Relaxed structures: amorphous C95H5 at 3.355 g/cm³

A learned potential made each cell by melting and quenching, and DFT then relaxed it at 0 K.

A cell of the glass, at a fixed density (C100H6), relaxed in r2SCAN+rVV10:
106
Lattice="8.4225 0 0 0 8.4225 0 0 0 8.4225" pbc="T T T"
C 1.477 1.16 0.041
C 3.698 5.362 0.018
C 6.538 5.868 0.004
C 5.252 1.858 0.066
C 7.44 1.702 0.247
C 4.304 8.123 0.169
C 7.004 3.213 0.437
C 1.974 7.132 0.43
C 5.351 3.312 0.505
H 5.982 5.25 0.69
C 6.665 7.205 0.67
C 5.728 8.131 0.711
C 2.8 1.468 0.814
C 1.545 3.549 0.841
C 6.201 1.084 0.908
C 8.086 7.721 0.872
C 0.318 1.551 0.993
C 2.954 2.989 0.982
C 1.622 4.953 1.105
C 0.257 5.501 1.138
C 3.202 7.532 1.107
C 0.737 6.845 1.365
C 3.687 6.107 1.466
C 0.151 0.464 1.841
C 0.51 2.824 1.752
C 7.502 3.492 1.805
C 2.856 0.344 2.028
C 5.169 3.672 2.087
C 7.833 4.885 2.12
C 3.705 3.208 2.282
C 2.547 5.333 2.326
C 6.314 1.346 2.428
C 4.593 6.218 2.529
C 1.407 0.137 2.744
H 3.785 2.252 2.737
C 6.381 2.908 2.717
C 5.303 5.091 2.784
C 1.136 7.126 2.773
C 7.629 0.705 2.889
C 2.893 4.102 3.135
C 3.903 0.267 3.215
C 0.746 2.662 3.173
C 5.441 0.472 3.361
C 7.978 5.312 3.375
C 2.299 6.445 3.4
C 7.351 7.76 3.388
C 8.36 6.754 3.605
C 3.71 7.133 3.609
C 6.102 7.591 3.663
C 1.763 3.305 3.769
C 8.357 1.573 3.929
H 3.497 4.41 3.976
C 5.606 5.222 4.143
C 3.584 1.311 4.195
C 6.764 3.284 4.182
C 1.107 0.684 4.331
C 7.883 4.297 4.336
C 5.768 1.229 4.664
H 1.593 5.048 4.743
C 5.681 6.577 4.679
C 4.552 2.027 4.822
C 7.106 2.008 4.833
C 1.718 6.115 4.78
C 2.357 1.351 4.887
C 2.133 2.815 5.042
C 5.84 4.182 4.986
C 0.406 6.789 4.977
C 4.288 6.977 5.035
H 3.669 4.954 5.54
C 0.689 8.159 5.533
C 8.27 4.506 5.741
C 7.98 6.025 5.938
C 5.599 0.49 5.992
C 3.681 5.958 5.953
C 6.553 6.591 5.963
C 4.291 8.172 6.021
C 2.934 0.564 6.106
C 2.433 3.598 6.091
C 2.309 6.46 6.093
C 7.075 2.284 6.348
C 4.475 2.376 6.255
C 6.63 7.976 6.341
H 1.317 1.915 6.403
C 6.028 4.379 6.363
C 1.936 7.957 6.446
C 7.287 3.734 6.613
C 1.27 4.314 6.608
C 7.935 0.07 6.695
C 5.683 1.821 6.868
C 3.459 1.585 7.026
C 3.467 3.14 7.005
C 5.867 5.677 7.02
C 1.53 5.666 7.097
C 7.92 1.468 7.221
C 4.42 6.061 7.247
C 0.155 6.234 7.294
C 4.401 7.484 7.329
C 0.892 1.995 7.365
C 0.851 3.421 7.82
C 0.098 7.68 7.791
C 7.851 3.94 7.936
C 1.479 8.128 7.893
C 3.899 3.79 8.35
C 7.92 5.37 8.285
C 3.952 1.141 8.353
C 2.236 5.713 8.368

A cell of the glass, at a fixed density (C98H4), relaxed in r2SCAN+rVV10:
102
Lattice="8.3615 0 0 0 8.3615 0 0 0 8.3615" pbc="T T T"
C 6.182 5.279 0.009
C 2.218 6.747 0.046
C 4.476 7.048 0.022
C 1.421 5.469 0.087
C 4.323 1.021 0.153
C 1.101 7.777 0.279
C 1.703 3.229 0.372
C 5.289 4.21 0.51
C 8.214 6.768 0.535
C 3.849 4.473 0.592
C 6.975 7.536 0.615
C 5.618 1.88 0.703
C 3.16 3.067 0.655
C 5.885 6.511 0.789
C 7.262 1.966 0.946
C 1.528 0.859 0.957
C 3.341 6.932 1.064
C 7.716 3.521 1.203
C 3.1 0.861 1.286
C 0.849 3.645 1.528
C 1.179 5.105 1.632
C 3.569 5.622 1.67
C 3.483 2.241 1.838
C 0.016 6.044 1.867
C 5.009 2.371 1.972
C 5.475 3.77 2.025
C 3 7.979 2.099
C 7.385 8.136 2.053
C 7.722 1.21 2.176
C 5.923 6.32 2.326
C 0.905 1.336 2.375
C 6.92 3.969 2.366
C 2.393 5.271 2.569
C 7.177 5.427 2.613
C 1.235 2.753 2.723
C 0.233 7.247 2.697
C 4.61 5.788 2.765
C 1.671 7.597 2.948
C 6.229 7.669 2.926
C 5.124 0.232 3.02
C 2.744 2.751 3.023
C 4.662 4.366 3.136
C 5.446 1.63 3.217
C 3.136 4.135 3.265
C 6.916 1.72 3.389
C 3.856 8.079 3.353
C 7.288 3.176 3.597
C 1.451 0.529 3.678
C 2.345 6.411 3.667
C 3.886 6.624 3.775
C 0.376 3.214 3.924
C 7.828 5.553 3.99
C 8.119 6.954 4.157
C 2.921 0.596 4.28
C 3.276 2.04 4.271
H 2.943 4.292 4.316
C 0.598 4.611 4.262
C 6.795 7.631 4.337
C 4.745 2.284 4.469
C 5.148 3.795 4.486
C 7.202 0.797 4.568
C 0.354 0.917 4.794
C 6.632 3.795 4.868
H 2.788 2.521 5.114
C 4.389 6.198 5.143
C 0.43 2.39 5.171
C 7.011 5.276 5.192
C 1.883 6.298 5.204
C 1.388 4.924 5.306
C 4.459 4.702 5.42
C 5.99 6.531 5.368
C 0.5 7.025 5.518
H 5.089 8.111 5.519
C 6.678 1.476 5.842
C 3.108 8.315 5.785
C 5.122 1.71 5.874
C 7.264 2.847 5.878
C 3.199 6.777 5.949
C 0.569 0.114 6.023
C 1.46 2.736 6.142
C 4.518 0.345 6.198
C 1.579 4.036 6.369
C 7.894 6.082 6.435
C 1.957 0.459 6.5
C 4.184 4.154 6.574
C 6.569 6.712 6.762
C 4.619 2.77 6.935
C 7.48 0.735 6.96
C 2.079 1.752 7.108
C 7.189 3.165 7.38
C 3.357 6.375 7.402
C 3.415 4.864 7.596
C 6.542 8.042 7.592
C 1.996 4.365 7.698
H 0.736 8.113 7.714
C 4.922 8.318 7.654
C 3.544 2.144 7.773
C 0.044 5.652 7.889
C 7.944 1.869 7.964
C 5.675 2.989 8.008
C 1.146 1.912 8.275
C 7.474 4.469 8.25

A cell of the glass, at a fixed density (C99H6), relaxed in r2SCAN+rVV10:
105
Lattice="8.3944 0 0 0 8.3944 0 0 0 8.3944" pbc="T T T"
H 7.511 7.138 0.011
C 2.456 3.768 0.072
C 2.583 0.799 0.231
C 0.369 2.304 0.19
C 0.254 4.749 0.172
C 3.683 5.755 0.232
H 5.713 8.002 0.457
C 4.636 8.096 0.538
C 0.551 8.26 0.517
C 4.85 2.115 0.573
C 1.492 7.052 0.601
C 6.102 5.175 0.674
C 6.365 1.915 0.887
C 2.577 3.556 1.593
C 0.402 2.507 1.716
C 0.173 4.585 1.681
C 3.395 5.899 1.651
C 6.017 6.046 1.697
C 0.136 0.163 1.772
C 2.351 0.992 1.816
C 6.405 3.109 1.798
C 6.446 0.698 1.989
C 4.49 2.055 2.018
C 2.172 6.808 1.997
C 4.338 7.983 2.008
C 1.237 3.627 2.145
H 4.461 4.284 2.062
C 7.673 3.491 2.228
C 3.411 4.577 2.205
C 7.266 6.562 2.181
C 0.875 1.236 2.348
C 3.079 2.216 2.275
C 4.629 6.528 2.308
C 8.382 5.834 2.369
C 2.892 8.112 2.434
C 7.41 7.993 2.537
C 5.115 0.747 2.58
C 5.348 3.077 2.602
H 6.968 1.634 3.011
C 1.167 6.221 3.185
C 1.046 3.608 3.637
C 3.266 4.761 3.636
C 3.006 2.308 3.816
C 7.879 3.455 3.754
C 4.301 6.078 3.772
C 0.904 1.16 3.904
C 2.924 8.168 3.934
C 7.156 2.046 4.035
C 5.173 3.32 4.042
C 1.747 4.91 4.022
C 5.058 0.86 4.073
C 7.631 7.822 4.128
C 1.612 2.409 4.334
C 3.732 3.552 4.318
C 5.641 5.805 4.333
C 3.638 1.047 4.395
C 0.677 7.158 4.351
H 5.392 8.326 4.525
C 1.593 8.362 4.511
C 7.962 1.001 4.596
C 6.736 6.565 4.608
C 3.483 6.983 4.563
C 5.778 2.035 4.664
C 5.828 4.399 4.8
C 7.301 4.194 4.98
C 7.537 5.618 5.476
C 1.456 4.978 5.566
C 0.523 6.142 5.58
C 3.636 3.891 5.799
C 1.968 0.334 5.945
C 3.366 1.139 5.856
C 1.632 2.561 5.891
C 8.053 1.549 6.016
C 3.201 6.586 5.97
C 7.826 3.27 6.127
C 5.073 4.292 6.094
C 5.648 1.856 6.284
C 3.021 2.558 6.29
C 2.762 5.121 6.269
C 0.854 3.697 6.378
C 1.038 1.303 6.562
C 5.32 7.976 6.568
C 4.564 0.85 6.707
C 2.055 7.504 6.725
C 4.512 6.793 6.778
C 6.937 1.198 6.889
C 5.32 5.511 6.944
C 6.888 5.738 6.927
C 0.681 6.753 6.904
C 6.621 8.153 6.883
C 5.521 3.192 6.959
H 3.011 2.494 7.341
C 7.512 7.068 7.319
C 6.952 3.397 7.408
C 2.558 5.136 7.861
C 1.003 3.552 7.962
C 1.157 1.126 8.118
C 7.281 2.098 8.135
C 7.224 4.757 8.057
C 1.173 5.873 8.112
C 2.553 7.728 8.131
C 4.63 3.398 8.189
C 3.909 7.104 8.153
C 4.161 0.991 8.267
C 4.882 4.9 8.346

A cell of the glass, at a fixed density (C97H4), relaxed in r2SCAN+rVV10:
101
Lattice="8.333 0 0 0 8.333 0 0 0 8.333" pbc="T T T"
C 6.875 0.426 0.062
C 1.114 6.359 0.121
C 7.323 1.905 0.226
C 3.705 5.581 0.219
C 5.171 7.504 0.199
C 0.392 2.32 0.367
C 1.478 7.78 0.419
C 3.137 1.272 0.472
C 2.05 3.97 0.543
C 4.542 1.508 0.605
C 0.571 3.779 0.592
C 2.957 8.066 0.554
C 6.145 4.616 0.66
C 2.286 5.423 0.729
C 5.137 2.701 0.939
C 7.962 6.385 0.905
H 0.779 1.846 1.231
C 4.77 5.066 1.247
C 7.186 7.793 1.233
C 6.569 2.435 1.517
C 5.699 7.363 1.582
C 2.555 1.818 1.818
C 2.79 3.344 1.776
C 4.31 3.609 1.792
C 6.805 3.883 1.874
C 8.27 4.203 2
C 1.487 7.793 1.985
C 2.999 7.913 2.046
H 5.352 8.222 2.147
C 2.422 5.659 2.183
C 8.255 5.745 2.276
C 5.016 6.167 2.296
C 7.706 0.303 2.444
C 0.874 0.628 2.578
C 1.237 6.414 2.604
C 3.52 6.639 2.636
C 3.256 0.889 2.701
H 4.308 1.079 2.715
C 6.938 1.618 2.791
C 2.541 4.364 2.914
C 0.453 3.384 3.123
C 4.687 3.505 3.3
C 6.066 4.123 3.277
C 5.916 5.624 3.474
C 7.346 6.141 3.512
C 7.533 7.663 3.654
C 7.864 2.537 3.783
C 5.908 1.292 3.853
C 1.503 3.981 3.885
C 3.576 4.272 4.041
C 1.511 6.567 4.048
C 1.187 0.733 4.062
C 2.772 0.832 4.084
C 3.07 6.707 4.087
C 4.717 2.221 4.189
C 6.786 3.419 4.418
C 0.577 7.729 4.415
C 6.449 0.025 4.496
C 1.111 5.289 4.721
C 3.436 7.965 4.709
C 3.801 5.575 4.802
C 5.273 5.962 4.824
C 0.187 1.704 4.897
C 3.359 1.947 4.895
C 2.628 3.316 4.861
C 7.983 5.508 4.94
C 5.937 2.35 4.955
C 5.243 7.52 4.977
C 7.182 4.352 5.492
C 7.425 0.695 5.585
C 0.169 7.809 5.824
H 4.754 3.43 6.127
C 1.743 5.176 6.092
C 5.977 5.152 6.068
C 2.888 8.177 6.111
C 6.257 1.664 6.25
C 0.683 2.646 6.226
C 1.936 3.66 6.195
C 3.225 5.669 6.21
C 8.025 6.413 6.226
C 3.515 1.292 6.376
C 5.095 7.741 6.377
C 1.445 8.135 6.451
C 7.818 3.547 6.676
C 5.02 0.872 6.751
C 5.022 4.19 6.849
C 3.693 7.108 6.757
C 6.751 6.113 7.017
C 0.75 5.696 7.113
C 6.767 2.651 7.348
C 3.743 4.729 7.289
C 6.065 7.293 7.364
C 1.126 1.783 7.508
C 2.761 1.991 7.542
C 2.707 3.535 7.519
C 1.019 0.345 7.668
C 8.276 4.537 7.754
C 5.72 3.527 8.001
C 3.83 7.055 8.22
C 5.355 0.61 8.256
C 7.175 5.443 8.3

A cell of the glass, at a fixed density (C99H6), relaxed in r2SCAN+rVV10:
105
Lattice="8.3944 0 0 0 8.3944 0 0 0 8.3944" pbc="T T T"
C 6.363 0.855 0.131
C 8.085 3.645 0.056
C 7.395 6.769 0.175
C 0.945 4.023 0.322
C 5.085 4.285 0.329
C 0.379 6.859 0.311
C 0.205 1.312 0.357
C 6.028 2.268 0.502
C 3.608 3.852 0.522
C 3.117 7.311 0.515
C 1.473 0.764 0.69
C 3.543 2.245 0.693
C 4.458 7.892 0.822
C 7.275 2.997 1.091
H 7.692 5.394 1.05
C 5.259 6.589 1.133
C 2.309 1.71 1.441
C 6.601 7.12 1.391
C 6.442 0.22 1.475
C 4.813 2.02 1.472
C 1.139 6.487 1.507
C 8.18 1.978 1.585
C 1.464 3.988 1.638
C 2.941 4.29 1.734
C 5.56 4.255 1.81
C 4.938 0.547 1.88
C 2.38 7.254 1.883
C 2.001 0.377 2.142
C 1.168 2.584 2.103
C 7.754 5.205 2.12
C 6.984 3.99 2.163
C 0.809 5.183 2.296
C 5.027 5.546 2.317
C 7.379 0.902 2.408
C 4.883 3.067 2.535
C 3.636 5.283 2.607
C 7.057 6.453 2.692
C 3.527 3.775 2.991
C 8.373 0.083 3.063
C 3.081 6.58 3.132
C 4.877 0.432 3.377
C 8.032 7.228 3.404
C 1.261 0.718 3.47
C 1.211 2.388 3.549
C 6.313 1.092 3.595
C 5.874 2.59 3.608
C 7.032 3.498 3.564
C 5.875 5.873 3.605
C 1.42 4.905 3.707
H 3.292 1.901 3.928
C 4.147 7.551 3.934
C 2.371 3.555 3.957
C 2.134 6.108 4.142
C 8.332 2.957 4.275
C 3.943 1.226 4.436
C 6.587 4.751 4.433
H 4.291 3.508 4.459
C 0.445 4.385 4.707
C 5.106 6.647 4.72
C 1.697 0.055 4.751
C 5.162 3.023 4.792
C 8.251 6.793 4.779
C 3.252 0.014 4.877
C 6.918 0.731 4.898
C 1.341 7.007 5.005
C 7.794 5.367 5.098
C 8.014 1.784 5.309
C 2.517 3.786 5.483
C 5.819 4.06 5.538
C 4.118 5.879 5.517
C 4.747 1.928 5.562
C 7.408 7.794 5.618
C 0.821 0.906 5.816
H 2.424 2.12 5.78
C 1.368 4.353 5.785
C 5.877 1.083 5.934
C 4.605 4.72 5.994
C 6.121 7.184 6.144
C 3.655 8.1 6.27
C 1.704 6.653 6.438
C 1.896 1.586 6.538
C 7.034 1.925 6.511
C 3.272 6.661 6.521
H 0.134 3.452 6.57
C 3.571 3.854 6.552
C 7.809 5.348 6.643
C 5.191 8.286 6.603
C 6.529 3.322 6.721
C 1.024 5.39 6.75
C 8.384 8.388 6.732
C 4.32 2.547 6.928
C 7.718 3.966 7.117
C 2.865 0.652 7.172
H 1.574 2.321 7.273
C 6.636 6.248 7.334
C 1.029 7.51 7.493
C 7.641 0.981 7.673
C 3.881 1.471 7.834
C 5.527 3.145 7.784
C 3.038 4.656 7.812
C 1.629 4.793 7.874
C 3.642 6.102 7.882
C 5.041 0.336 8.022
C 5.155 5.752 8.249
C 2.145 8.254 8.159

A cell of the glass, at a fixed density (C100H6), relaxed in r2SCAN+rVV10:
106
Lattice="8.4225 0 0 0 8.4225 0 0 0 8.4225" pbc="T T T"
C 1.138 0.567 0.046
C 2.616 1.133 0.148
C 0.586 6.629 0.107
C 6.5 1.175 0.173
C 8.17 3.084 0.228
C 6.737 6.333 0.183
C 2.454 2.555 0.304
C 4.367 6.504 0.473
C 2.91 4.606 0.729
C 4.637 7.998 0.736
C 1.18 3.042 0.858
C 5.223 3.414 0.873
H 2.387 6.581 0.925
C 1.462 4.52 1.025
C 5.594 1.986 1.098
C 3.593 3.376 1.124
C 7.859 6.659 1.068
C 3.517 0.502 1.175
C 3.215 5.964 1.196
C 5.628 6.222 1.221
C 7.447 0.752 1.345
C 0.541 0.838 1.405
C 7.441 3.157 1.782
C 4.408 1.48 1.928
C 5.627 7.583 1.865
C 6.756 1.858 2.005
H 1.098 7.259 1.964
C 7.132 7.921 1.966
C 1.065 2.193 2.068
C 6.117 3.898 2.059
C 8.147 5.713 2.204
C 2.654 0.182 2.332
C 1.213 8.263 2.302
C 3.591 2.665 2.416
C 0.936 5.04 2.352
C 5.818 5.296 2.377
C 3.246 5.989 2.697
C 2.369 1.782 2.786
C 0.085 2.932 2.888
C 3.424 7.508 3.114
C 4.429 5.132 3.239
C 7.119 5.794 3.156
C 4.917 7.848 3.163
C 4.892 0.942 3.296
C 6.136 1.725 3.343
C 5.811 3.225 3.433
C 1.883 5.527 3.412
C 4.322 3.513 3.519
C 7.566 8.113 3.513
C 0.644 8.19 3.708
H 7.394 4.664 3.876
C 7.078 1.062 4.22
C 2.116 1.702 4.219
C 8.181 2.135 4.229
C 6.995 6.905 4.201
C 1.393 6.936 4.27
C 5.532 7.077 4.288
C 6.661 3.952 4.499
C 4.805 5.776 4.512
C 2.83 7.555 4.457
C 0.825 1.176 4.599
C 2.106 4.564 4.639
C 4.29 1.304 4.716
C 2.955 0.633 4.912
C 3.951 2.971 4.909
C 2.384 3.027 4.952
H 3.049 4.925 4.989
C 7.674 3.114 5.34
C 5.756 4.833 5.288
C 3.71 6.734 5.34
C 0.644 6.383 5.481
C 7.593 6.707 5.603
C 4.99 7.535 5.571
C 5.136 0.6 5.746
C 6.637 0.872 5.707
C 1.192 4.997 5.77
C 4.827 3.829 5.944
C 1.074 1.286 6.143
C 0.342 3.82 6.236
C 2.42 0.581 6.313
C 1.54 2.766 6.282
C 6.532 5.701 6.28
H 1.019 7.003 6.278
C 6.883 2.279 6.387
C 7.415 8.14 6.559
C 3.061 6.466 6.702
C 5.532 6.733 6.699
C 5.666 2.992 6.831
C 2.059 5.265 7.012
C 4.607 0.775 7.085
C 2.385 7.674 7.079
C 0.14 0.857 7.248
C 3.256 1.34 7.245
C 4.4 4.629 7.227
H 5.014 2.216 7.258
C 2.634 2.887 7.331
C 4.361 6.118 7.425
C 3.034 4.299 7.585
C 6.389 7.52 7.569
C 7.543 1.904 7.714
C 8.207 4.308 7.685
C 6.841 5.047 7.665
C 5.629 4.034 7.939
C 5.508 0.168 8.09
C 1.398 7.621 8.106
C 0.92 5.257 8.16
